Relaxed crystal structures

Sc11Ni4Al9 (Cmmm), relaxed in r2SCAN:
{"group": "Cmmm", "cell": {"a": 13.25, "b": 19.919, "c": 3.26}, "sites": [["Sc", "2a", 0, 0, 0], ["Sc", "4g", 0.3088, 0, 0], ["Sc", "4i", 0, 0.1601, 0], ["Sc", "4i", 0, 0.3728, 0], ["Sc", "8p", 0.2418, 0.1716, 0], ["Ni", "8q", 0.1537, 0.3981, 0.5], ["Al", "2c", 0.5, 0, 0.5], ["Al", "8q", 0.1031, 0.265, 0.5], ["Al", "8q", 0.1484, 0.0701, 0.5]]}

Rb2Mg5Ga3 (I4/mmm), relaxed in r2SCAN:
{"group": "I4/mmm", "cell": {"a": 4.857, "c": 23.402}, "sites": [["Rb", "4e", 0, 0, 0.2991], ["Mg", "2a", 0, 0, 0], ["Mg", "8g", 0, 0.5, 0.0762], ["Ga", "2b", 0, 0, 0.5], ["Ga", "4e", 0, 0, 0.1312]]}

Co3AlSi5 (C2/c), relaxed in r2SCAN:
{"group": "C2/c", "cell": {"a": 12.018, "b": 5.358, "c": 7.588, "beta": 108.71}, "sites": [["Co", "4a", 0, 0, 0], ["Co", "8f", 0.1711, 0.4925, 0.3363], ["Al", "4e", 0, 0.7439, 0.25], ["Si", "4e", 0, 0.2491, 0.25], ["Si", "8f", 0.1653, 0.2537, 0.584], ["Si", "8f", 0.1669, 0.2502, 0.0833]]}

CoSi2 (Fm-3m), relaxed in PBEsol:
{"group": "Fm-3m", "cell": {"a": 5.312}, "sites": [["Co", "4a", 0, 0, 0], ["Si", "8c", 0.25, 0.25, 0.25]]}

Co3AlSi5 (Imm2), relaxed in r2SCAN:
{"group": "Imm2", "cell": {"a": 3.787, "b": 11.391, "c": 5.367}, "sites": [["Co", "2a", 0, 0, 0.003], ["Co", "4d", 0, 0.329, 0.9812], ["Al", "2b", 0, 0.5, 0.2369], ["Si", "2b", 0, 0.5, 0.7438], ["Si", "4d", 0, 0.1679, 0.2389], ["Si", "4d", 0, 0.1652, 0.7349]]}

Y5Co2Au (I4/mcm), relaxed in r2SCAN:
{"group": "I4/mcm", "cell": {"a": 7.314, "c": 14.276}, "sites": [["Y", "4c", 0, 0, 0], ["Y", "16l", 0.1749, 0.6749, 0.1396], ["Co", "8h", 0.3926, 0.8926, 0], ["Au", "4a", 0, 0, 0.25]]}

Co3Ni5 (P2/m), relaxed in r2SCAN:
{"group": "P2/m", "cell": {"a": 4.902, "b": 3.523, "c": 5.402, "beta": 114.78}, "sites": [["Co", "1a", 0, 0, 0], ["Co", "2n", 0.1212, 0.5, 0.7482], ["Ni", "1d", 0.5, 0, 0], ["Ni", "2m", 0.2488, 0, 0.4997], ["Ni", "2n", 0.3767, 0.5, 0.2479]]}
